Relaxed point defects in AlN (Fm-3m)

Each is one defect in a periodic cell, named by the atoms that it adds and removes. Nearby atoms may have rearranged, and its site needn't be the most stable one. Unless it was free, the lattice is the bulk crystal's, which may come from another functional.

Cr in place of one Al atom (Al38CrN39, charge +1, atomic moments summing to 1.8 μB), loosely relaxed in r2SCAN:
78
Lattice="-6.0568 4.0379 6.0568 -6.0568 -6.0568 4.0379 6.0568 4.0379 6.0568" pbc="T T T"
N -2.011 -2.019 2.012
Al -2.037 -0.001 2.02
N -0.001 -0.003 2.005
Al -4.02 -4.037 4.035
N -4.04 -2.022 4.033
Al -2.019 -2.019 4.035
Al -4.034 0 4.036
N -2.015 0 4.032
N -4.044 2.021 4.035
Al -2.02 2.018 4.036
N 0 2.009 4.032
Al 2.021 2.017 4.036
Al 0.001 -0.001 4.052
N -6.056 -2.029 6.046
Al -6.054 -4.029 6.067
N -4.041 -4.04 6.052
Al -4.034 -2.023 6.052
N -2.013 -2.02 6.056
Al -6.056 -0.023 6.054
N -4.04 0 6.052
Al -2.019 -0.003 6.052
N 0 -0.007 6.057
N -6.056 2.027 6.054
Al -4.018 2.014 6.053
N -2.01 2.017 6.054
Al 0.002 2.016 6.054
N 2.014 2.016 6.054
Al 1.999 4.036 6.053
N 4.014 4.036 6.055
N -8.067 -2.022 8.069
Al -6.054 -2.025 8.07
N -4.042 -2.022 8.072
Al -2.033 -2.022 8.071
Al -8.075 -0.005 8.072
N -6.058 -0.003 8.062
Al -4.038 -0.004 8.071
N -2.012 -0.002 8.074
Al 0 0.014 8.056
Al -6.054 2.001 8.087
N -4.043 2.017 8.068
Al -2.017 2.019 8.072
N 0.003 2.018 8.081
Al 2.02 2.02 8.071
Al -4.022 4.037 8.072
N -2.013 4.037 8.071
Al -0.001 4.04 8.074
N 2.012 4.038 8.074
N -10.068 -2.02 10.088
Al -8.054 -2.021 10.09
N -6.056 -2.021 10.091
N -8.069 -0.001 10.088
Al -6.057 -0.001 10.088
N -4.044 -0.002 10.089
Al -2.037 0.001 10.089
N 0.001 -0.012 10.089
N -6.056 2.023 10.085
Al -4.036 2.018 10.09
N -2.015 2.015 10.091
Al 0.001 2.038 10.089
N -4.041 4.035 10.087
Al -2.021 4.038 10.091
N 0.002 4.044 10.098
Al -0.001 6.045 10.076
N -2.013 6.055 10.09
Al -8.075 -0.002 12.107
N -6.055 0.006 12.111
Al -4.035 -0.002 12.106
N -2.011 -0.005 12.107
Al -6.056 2.017 12.089
N -4.04 2.016 12.111
Al -2.02 2.015 12.108
Al -4.036 4.035 12.108
N -2.015 4.037 12.11
Al -2.035 6.053 12.108
N -6.053 2.018 14.136
Al -4.018 2.016 14.123
N -4.044 4.034 14.13
Cr -6.056 2.017 16.147

Cr in place of one Al atom (Al38CrN39, charge -1, atomic moments summing to 1.7 μB), loosely relaxed in r2SCAN:
78
Lattice="-6.0568 4.0379 6.0568 -6.0568 -6.0568 4.0379 6.0568 4.0379 6.0568" pbc="T T T"
N -2.018 -2.02 2.012
Al -2.014 -0.001 1.999
N 0.001 -0.001 2.069
Al -4.06 -4.063 4.033
N -4.025 -2.011 4.031
Al -2.019 -2.021 4.031
Al -4.034 0 4.038
N -2.018 0.001 4.035
Al 0.001 -0.001 4.04
N -4.035 2.018 4.034
Al -2.016 2.015 4.036
N 0.001 2.021 4.034
Al 2.019 2.016 4.037
Al -6.056 -4.045 6.037
Al -4.034 -2.022 6.047
N -4.036 -4.04 6.052
N -6.056 -2.016 6.055
N -2.018 -2.024 6.051
Al -6.056 -0.013 6.054
N -4.025 -0.011 6.054
Al -2.019 -0.002 6.055
N 0.002 -0.005 6.051
N -6.056 1.923 6.053
Al -4.059 2.041 6.052
N -2.006 2.007 6.054
Al 0.001 2.012 6.056
N 2.008 2.007 6.055
N -8.067 -2.024 8.064
Al -6.056 -2.023 8.067
N -4.044 -2.024 8.064
Al -2.013 -2.021 8.086
Al -8.073 -0.003 8.071
N -6.055 -0.008 8.076
Al -4.037 -0.004 8.07
N -2.017 -0.003 8.074
Al 0.001 -0.009 8.087
Al -6.056 2.024 8.056
N -4.037 2.018 8.068
Al -2.017 2.019 8.072
N 0.001 2.024 8.066
Al 2.019 2.018 8.072
Al -4.041 4.037 8.057
N -2.01 4.039 8.079
Al 0.001 4.038 8.075
N 2.012 4.039 8.078
N -9.998 -2.021 10.091
Al -8.061 -2.021 10.091
N -6.055 -2.021 10.09
Al -4.05 -2.021 10.09
N -2.113 -2.021 10.09
N -8.063 0.009 10.088
Al -6.056 0.004 10.086
N -4.049 0.009 10.088
Al -1.996 -0.026 10.089
N 0.001 0.092 10.09
N -6.056 2.02 10.092
Al -4.036 2.017 10.087
N -2.03 2.027 10.088
Al 0.001 2.029 10.088
N -4.037 4.039 10.093
Al -2.022 4.037 10.095
N 0.001 4.031 10.087
N -2.018 6.056 10.091
Al 0.002 6.06 10.106
Al -8.073 0 12.106
N -6.056 -0.006 12.108
Al -4.039 -0.001 12.105
N -2.019 -0.002 12.108
Al -6.056 2.016 12.103
N -4.037 2.014 12.108
Al -2.021 2.016 12.104
Al -4.035 4.036 12.113
N -2.029 4.026 12.112
Al -1.995 6.079 12.11
N -6.056 2.016 14.074
Al -4.041 2.016 14.144
N -4.037 4.035 14.132
Cr -6.055 2.017 16.147

Cr in place of one Al atom (Al38CrN39, charge -3), loosely relaxed in r2SCAN:
78
Lattice="-6.0568 4.0379 6.0568 -6.0568 -6.0568 4.0379 6.0568 4.0379 6.0568" pbc="T T T"
N -2.021 -2.02 2.014
Al -1.961 0 1.958
N -0.001 -0.003 2.174
Al -4.094 -4.096 4.031
N -4.022 -2.006 4.025
Al -2.021 -2.016 4.029
Al -4.035 0.006 4.038
N -2.033 0.007 4.049
N -4.034 2.02 4.036
Al -2.012 2.016 4.037
N 0.001 2.033 4.046
Al 2.014 2.014 4.038
Al 0.001 0.002 4.053
Al -6.056 -4.102 5.991
Al -4.034 -2.027 6.046
N -2.032 -2.03 6.04
N 0.002 0.005 6.042
N -4.034 -4.042 6.05
N -6.055 -2.011 6.055
Al -6.055 -0.021 6.055
N -4.019 -0.015 6.059
Al -2.019 -0.008 6.059
N -6.057 1.859 6.056
N -2.004 2.002 6.058
Al 0.001 2.005 6.062
N 2.007 2.001 6.058
Al -4.095 2.074 6.055
N -3.875 4.036 6.054
Al -6.057 2.078 8.012
Al -4.097 4.038 8.012
N -8.061 -2.027 8.054
Al -6.055 -2.035 8.058
N -4.049 -2.028 8.054
Al -1.959 -2.023 8.131
Al 0.001 -0.063 8.132
Al -8.069 -0.007 8.071
N -6.055 -0.018 8.085
Al -4.041 -0.008 8.069
N -2.02 -0.002 8.073
N -4.035 2.017 8.069
Al -2.013 2.022 8.073
N 0.002 2.033 8.055
Al 2.015 2.023 8.072
N -2.006 4.042 8.087
Al -0.001 4.05 8.082
N 2.006 4.043 8.086
Cr -12.111 -2.02 10.092
Al -8.051 -2.02 10.09
N -6.055 -2.022 10.089
Al -4.059 -2.022 10.089
N -2.178 -2.02 10.092
Al -1.961 -0.059 10.086
N -8.062 0.014 10.084
Al -6.057 0.009 10.08
N -4.052 0.013 10.084
N 0.001 0.157 10.088
N -6.056 2.01 10.102
Al -4.034 2.023 10.084
N -2.035 2.031 10.082
Al -0.001 2.037 10.085
N -4.023 4.045 10.106
Al -2.022 4.042 10.095
N 0.001 4.028 10.085
N -2.02 6.057 10.094
Al 0.002 6.119 10.153
Al -8.069 -0.001 12.104
N -6.055 -0.018 12.097
Al -4.043 0.001 12.105
N -2.021 -0.005 12.105
Al -6.055 2.013 12.092
N -4.022 2.008 12.095
Al -2.02 2.01 12.103
Al -4.033 4.03 12.117
N -2.033 4.022 12.117
Al -1.962 6.113 12.114
N -6.055 2.018 13.97
N -4.034 4.035 14.131
Al -4.096 2.015 14.189

Cr in place of one Al atom (Al38CrN39, charge -2, atomic moments summing to 0.9 μB), loosely relaxed in r2SCAN:
78
Lattice="-6.0568 4.0379 6.0568 -6.0568 -6.0568 4.0379 6.0568 4.0379 6.0568" pbc="T T T"
N -2.019 -2.019 2.012
Al -1.98 0 1.969
N 0.001 -0.001 2.125
Al -4.074 -4.085 4.032
N -4.025 -2.011 4.029
Al -2.022 -2.017 4.03
Al -4.032 0.002 4.038
N -2.028 0.004 4.043
Al 0.001 -0.001 4.044
N -4.036 2.02 4.036
Al -2.017 2.015 4.038
N 0.001 2.025 4.038
Al 2.019 2.015 4.038
Al -6.056 -4.065 6.027
Al -4.032 -2.024 6.048
N -2.027 -2.027 6.043
N 0.001 -0.002 6.049
N -4.036 -4.042 6.05
N -6.056 -2.017 6.052
Al -6.056 -0.012 6.053
N -4.025 -0.011 6.057
Al -2.023 -0.006 6.056
N -6.056 1.907 6.054
N -2.001 2.002 6.058
Al 0.001 2.007 6.058
N 2.004 2.002 6.057
Al -4.074 2.063 6.054
N 3.893 4.036 6.053
Al -6.056 2.043 8.047
Al -4.075 4.038 8.025
N -8.059 -2.026 8.056
Al -6.056 -2.027 8.061
N -4.052 -2.026 8.056
Al -1.98 -2.022 8.118
Al -8.074 -0.007 8.069
N -6.056 -0.007 8.078
Al -4.038 -0.007 8.069
N -2.019 -0.003 8.074
Al 0.001 -0.028 8.096
N -4.036 2.019 8.069
Al -2.017 2.022 8.073
N 0.001 2.022 8.064
Al 2.019 2.022 8.073
N -2.002 4.041 8.087
Al 0.001 4.042 8.081
N 2.004 4.041 8.087
N -9.947 -2.021 10.09
Al -8.056 -2.021 10.091
N -6.056 -2.021 10.09
Al -4.056 -2.021 10.091
N -8.058 0.013 10.085
Al -6.056 0.008 10.084
N -4.053 0.013 10.085
Al -1.981 -0.047 10.089
N 0.001 0.109 10.089
N -6.056 2.017 10.094
Al -4.032 2.021 10.087
N -2.029 2.026 10.086
Al 0.001 2.028 10.089
N -4.027 4.042 10.1
Al -2.023 4.04 10.095
N 0.001 4.032 10.091
N -2.019 6.058 10.092
Al 0.001 6.08 10.116
Al -8.074 0 12.104
N -6.056 -0.01 12.105
Al -4.038 0 12.104
N -2.019 -0.005 12.107
Al -6.056 2.016 12.099
N -4.027 2.011 12.1
Al -2.023 2.013 12.105
Al -4.032 4.032 12.113
N -2.03 4.027 12.114
Al -1.981 6.1 12.111
N -6.055 2.017 14.018
N -4.036 4.035 14.131
Al -4.074 2.015 14.174
Cr -6.056 2.017 16.147

Cr in place of one Al atom (Al38CrN39, charge +2, atomic moments summing to 1 μB), loosely relaxed in r2SCAN:
78
Lattice="-6.0568 4.0379 6.0568 -6.0568 -6.0568 4.0379 6.0568 4.0379 6.0568" pbc="T T T"
N -2.007 -2.023 2.007
Al -2.025 -0.004 2.026
N 0.006 -0.004 2.013
Al -4.02 -4.036 4.028
N -4.035 -2.026 4.032
Al -2.015 -2.023 4.036
Al -4.03 -0.003 4.033
N -2.011 -0.005 4.033
N -4.034 2.015 4.04
Al -2.006 2.013 4.034
N 0.007 2.01 4.03
Al 2.019 2.013 4.034
Al 0.006 0.001 4.057
N -4.031 -4.045 6.047
N -6.051 -2.034 6.043
Al -4.031 -2.027 6.049
N -6.052 2.049 6.044
Al 0.006 2.014 6.05
Al -6.052 -4.04 6.059
N -2.011 -2.023 6.052
Al -6.051 -0.041 6.056
N -4.04 0.002 6.05
Al -2.01 -0.008 6.052
N 0.006 -0.009 6.058
Al -3.992 2.003 6.054
N -2.008 2.018 6.053
N 2.02 2.019 6.054
N -4.029 4.03 6.051
N 4.046 4.029 6.051
N -8.068 -2.026 8.069
Al -6.051 -2.028 8.068
N -4.034 -2.026 8.07
Al -2.03 -2.023 8.056
Al -8.068 -0.007 8.07
N -6.052 0.001 8.059
Al -4.035 -0.007 8.069
N -2.01 -0.008 8.073
Al 0.005 0.006 8.06
Al -6.051 2.005 8.104
N -4.038 2.015 8.064
Al -2.007 2.016 8.071
N 0.006 2.015 8.078
Al 2.018 2.016 8.072
Al -4.02 4.033 8.079
N -2.009 4.036 8.071
Al 0.007 4.033 8.068
N 2.023 4.035 8.069
Al -8.042 -2.02 10.089
N -6.051 -2.022 10.087
Al -4.062 -2.02 10.089
N -8.068 -0.006 10.085
Al -6.051 -0.006 10.09
N -4.033 -0.007 10.085
Al -2.026 0.006 10.083
N 0.006 -0.027 10.09
N -6.051 2.019 10.085
Al -4.031 2.016 10.092
N -2.01 2.012 10.089
Al 0.006 2.036 10.085
N -4.034 4.033 10.09
Al -2.016 4.034 10.09
N 0.006 4.045 10.099
Al 0.006 6.04 10.053
N -2.01 6.054 10.096
Al -8.069 -0.004 12.101
N -6.051 0.002 12.107
Al -4.034 -0.004 12.101
N -2.015 -0.007 12.102
Al -6.051 2.014 12.082
N -4.034 2.015 12.109
Al -2.015 2.012 12.106
Al -4.036 4.029 12.109
N -2.007 4.039 12.108
Al -2.053 6.036 12.111
Cr 0.001 8.021 12.1
N -6.051 2.007 14.129
Al -4.017 2.014 14.117
N -4.037 4.03 14.129

Cr in place of one Al atom (Al79CrN80, atomic moments summing to 2.6 μB), relaxed in r2SCAN:
160
Lattice="-4.0379 8.0758 8.0758 -8.0758 8.0758 -4.0379 -4.0379 -8.0758 8.0758" pbc="T T T"
N -4.038 4.038 -2.019
Al -8.076 6.053 -2.016
N -6.057 6.057 -2.02
N -8.076 8.075 -1.984
Cr 0 0 0
N -4.042 2.021 -0.001
Al -2.022 2.022 0
Al -8.076 4.037 0.001
N -6.057 4.039 0
Al -4.039 4.039 0
N -8.076 6.055 0.005
Al -6.059 6.057 0
Al -8.077 8.076 0.011
Al -6.057 0 2.019
N -4.041 0 2.02
Al -2.021 0 2.02
N -10.095 2.019 2.019
Al -8.075 2.019 2.021
N -6.057 2.019 2.019
Al -4.038 2.019 2.017
N -2.018 2.019 2.019
Al -10.095 4.039 2.02
N -8.076 4.037 2.02
Al -6.057 4.038 2.019
N -4.038 4.037 2.018
N -10.094 6.058 2.02
Al -8.076 6.055 2.022
N -6.057 6.057 2.019
Al -10.096 8.076 2.021
N -8.077 8.076 2.019
Al -6.057 8.076 2.019
N -10.095 10.094 2.02
Al -8.076 10.097 2.022
Al -10.095 12.113 2.02
N -2.019 -4.038 4.038
Al -6.054 -2.021 4.038
N -4.037 -2.018 4.036
Al -2.019 -2.019 4.039
N -10.06 0 4.039
Al -8.066 0 4.039
N -6.058 0 4.039
Al -4.04 0 4.038
N -2.023 0 4.041
Al -10.091 2.022 4.037
N -8.071 2.021 4.039
Al -6.054 2.021 4.038
N -4.037 2.019 4.036
Al -2.019 2.019 4.039
N -10.093 4.043 4.038
Al -8.075 4.039 4.038
N -6.056 4.039 4.038
Al -4.037 4.037 4.037
N -2.019 4.038 4.038
Al -10.092 6.059 4.038
N -8.073 6.057 4.039
Al -6.055 6.057 4.037
N -4.037 6.055 4.033
N -10.095 8.076 4.038
Al -8.076 8.076 4.036
N -6.057 8.076 4.034
Al -10.092 10.093 4.038
N -8.073 10.094 4.039
N -10.093 12.109 4.038
Al -6.056 -4.037 6.057
N -4.037 -4.032 6.055
Al -8.075 -2.019 6.056
N -6.056 -2.018 6.057
Al -4.037 -2.017 6.054
Al -10.092 0 6.06
N -8.072 0 6.06
Al -6.055 0 6.058
N -4.038 0 6.057
Al -12.114 2.022 6.06
N -10.095 2.018 6.056
Al -8.075 2.019 6.056
N -6.056 2.018 6.056
Al -4.037 2.017 6.054
N -12.114 4.043 6.059
Al -10.096 4.039 6.057
N -8.076 4.038 6.057
Al -6.056 4.037 6.057
N -4.037 4.033 6.055
Al -12.114 6.059 6.059
N -10.096 6.058 6.057
Al -8.077 6.057 6.057
N -6.056 6.057 6.057
Al -4.038 6.054 6.054
N -12.113 8.075 6.057
Al -10.096 8.076 6.055
N -8.08 8.076 6.054
Al -6.06 8.076 6.054
Al -12.114 10.092 6.059
N -10.096 10.093 6.057
Al -8.076 10.094 6.057
N -12.114 12.108 6.059
Al -10.095 12.113 6.057
N -4.038 -6.023 8.076
N -6.059 -4.033 8.075
Al -4.038 -4.028 8.076
N -8.078 -2.018 8.074
Al -6.06 -2.017 8.075
N -4.038 -2.018 8.076
N -10.094 0 8.079
Al -8.076 0 8.077
N -6.057 0 8.076
Al -4.038 0 8.076
N -12.114 2.02 8.081
Al -10.097 2.018 8.076
N -8.078 2.019 8.074
Al -6.06 2.017 8.075
N -4.038 2.018 8.076
Al -12.114 4.038 8.076
N -10.095 4.036 8.075
Al -8.077 4.037 8.075
N -6.059 4.033 8.075
Al -4.038 4.028 8.076
N -4.038 6.023 8.075
N -12.115 6.057 8.078
Al -10.097 6.055 8.076
N -8.081 6.055 8.075
Al -6.06 6.054 8.076
N -14.129 8.076 8.072
Al -12.111 8.076 8.076
N -10.094 8.076 8.075
Al -8.086 8.076 8.075
N -6.091 8.076 8.075
N -12.114 10.094 8.078
Al -10.097 10.097 8.076
Al -6.057 -4.037 10.094
Al -8.076 -2.021 10.092
N -6.057 -2.018 10.093
N -8.075 0 10.095
Al -6.055 0 10.093
N -10.095 2.019 10.095
Al -8.076 2.021 10.092
N -6.057 2.018 10.093
N -12.114 4.039 10.095
Al -10.095 4.038 10.095
N -8.075 4.039 10.094
Al -6.057 4.037 10.094
N -14.133 6.057 10.095
Al -12.113 6.057 10.097
N -10.095 6.057 10.095
Al -8.076 6.057 10.093
N -6.057 6.057 10.094
Al -14.13 8.076 10.094
N -12.11 8.076 10.094
Al -6.057 -2.019 12.113
Al -8.074 0 12.103
Al -10.093 2.018 12.113
N -8.075 2.021 12.109
Al -6.057 2.019 12.113
Al -12.113 4.037 12.114
N -10.094 4.037 12.114
Al -8.075 4.038 12.113
Al -14.13 6.054 12.113
N -12.109 6.055 12.114
N -8.076 0 14.097
N -10.094 2.019 14.133
Al -8.076 2.023 14.13
